Relaxed crystal structures

Sc2FeRu (Fm-3m), relaxed in r2SCAN:
{"group": "Fm-3m", "cell": {"a": 6.429}, "sites": [["Sc", "8c", 0.25, 0.25, 0.25], ["Fe", "4a", 0, 0, 0], ["Ru", "4b", 0.5, 0.5, 0.5]]}

Sc4CoRu7Sb4 (P-43m), relaxed in r2SCAN:
{"group": "P-43m", "cell": {"a": 6.333}, "sites": [["Co", "1a", 0, 0, 0], ["Ru", "1b", 0.5, 0.5, 0.5], ["Ru", "3c", 0, 0.5, 0.5], ["Ru", "3d", 0.5, 0, 0], ["Sc", "4e", 0.2493, 0.2493, 0.2493], ["Sb", "4e", 0.7526, 0.7526, 0.7526]]}

Sc2Co2Ru2SnSb (P4mm), relaxed in r2SCAN:
{"group": "P4mm", "cell": {"a": 4.472, "c": 6.189}, "sites": [["Co", "2c", 0.5, 0, 0], ["Ru", "2c", 0.5, 0, 0.5049], ["Sc", "1a", 0, 0, 0.2479], ["Sn", "1b", 0.5, 0.5, 0.2447], ["Sc", "1b", 0.5, 0.5, 0.7567], ["Sb", "1a", 0, 0, 0.7599]]}

Sc2ZrFe2Ru4Sb3 (I4/mmm), relaxed in PBEsol:
{"group": "I4/mmm", "cell": {"a": 4.444, "c": 18.74}, "sites": [["Zr", "2a", 0, 0, 0], ["Sb", "2b", 0, 0, 0.5], ["Ru", "8g", 0, 0.5, 0.0849], ["Sb", "4e", 0, 0, 0.175], ["Sc", "4e", 0, 0, 0.3298], ["Fe", "4d", 0, 0.5, 0.25]]}

Sc2FeCoRu2Sb2 (P-4m2), relaxed in r2SCAN:
{"group": "P-4m2", "cell": {"a": 4.45, "c": 6.206}, "sites": [["Fe", "1a", 0, 0, 0], ["Co", "1b", 0.5, 0.5, 0], ["Ru", "1c", 0.5, 0.5, 0.5], ["Ru", "1d", 0, 0, 0.5], ["Sc", "2g", 0, 0.5, 0.2455], ["Sb", "2g", 0, 0.5, 0.7624]]}

Sc2Co3Ru (R-3m), relaxed in r2SCAN:
{"group": "R-3m", "cell": {"a": 4.95, "c": 12.3}, "sites": [["Ru", "3a", 0, 0, 0], ["Co", "9d", 0.5, 0, 0.5], ["Sc", "6c", 0, 0, 0.3748]]}

Sc2Co3Ru (R-3m), no spin, relaxed in r2SCAN:
{"group": "R-3m", "cell": {"a": 4.88, "c": 12.056}, "sites": [["Ru", "3a", 0, 0, 0], ["Co", "9d", 0.5, 0, 0.5], ["Sc", "6c", 0, 0, 0.3755]]}

Sc2Fe3Ru (P63/mmc), relaxed in r2SCAN:
{"group": "P6_3/mmc", "cell": {"a": 4.998, "c": 8.39}, "sites": [["Ru", "2a", 0, 0, 0], ["Fe", "6h", 0.8304, 0.6608, 0.25], ["Sc", "4f", "1/3", "2/3", 0.0631]]}

Sc2Fe3Ru (P63/mmc), relaxed in PBEsol:
{"group": "P6_3/mmc", "cell": {"a": 4.837, "c": 8.222}, "sites": [["Ru", "2a", 0, 0, 0], ["Fe", "6h", 0.8273, 0.6546, 0.25], ["Sc", "4f", "1/3", "2/3", 0.0658]]}

ScZrFe3Ru (R3m), relaxed in PBEsol:
{"group": "R3m", "cell": {"a": 4.87, "c": 12.457}, "sites": [["Ru", "3a", 0, 0, 0], ["Fe", "9b", 0.4999, 0.5001, 0.4995], ["Sc", "3a", 0, 0, 0.3764], ["Zr", "3a", 0, 0, 0.6238]]}

Sc2Fe2CoRu (C2/m), relaxed in r2SCAN:
{"group": "C2/m", "cell": {"a": 8.532, "b": 5.013, "c": 5.09, "beta": 124.01}, "sites": [["Sc", "4i", 0.374, 0, 0.6246], ["Co", "2a", 0, 0, 0], ["Fe", "4e", 0.25, 0.25, 0], ["Ru", "2c", 0, 0, 0.5]]}

Sc2ZrFe4Ru2Sb3 (I4/mmm), relaxed in PBEsol:
{"group": "I4/mmm", "cell": {"a": 4.391, "c": 18.411}, "sites": [["Zr", "2a", 0, 0, 0], ["Sb", "2b", 0, 0, 0.5], ["Fe", "8g", 0, 0.5, 0.081], ["Sb", "4e", 0, 0, 0.163], ["Sc", "4e", 0, 0, 0.3368], ["Ru", "4d", 0, 0.5, 0.25]]}

Sc2Mn3Ru (P63/mmc), relaxed in PBEsol:
{"group": "P6_3/mmc", "cell": {"a": 4.82, "c": 8.375}, "sites": [["Ru", "2a", 0, 0, 0], ["Mn", "6h", 0.8245, 0.649, 0.25], ["Sc", "4f", "1/3", "2/3", 0.0659]]}

Sc2Mn3Ru (P63/mmc), relaxed in r2SCAN:
{"group": "P6_3/mmc", "cell": {"a": 5.121, "c": 8.595}, "sites": [["Ru", "2a", 0, 0, 0], ["Mn", "6h", 0.8302, 0.6604, 0.25], ["Sc", "4f", "1/3", "2/3", 0.0616]]}
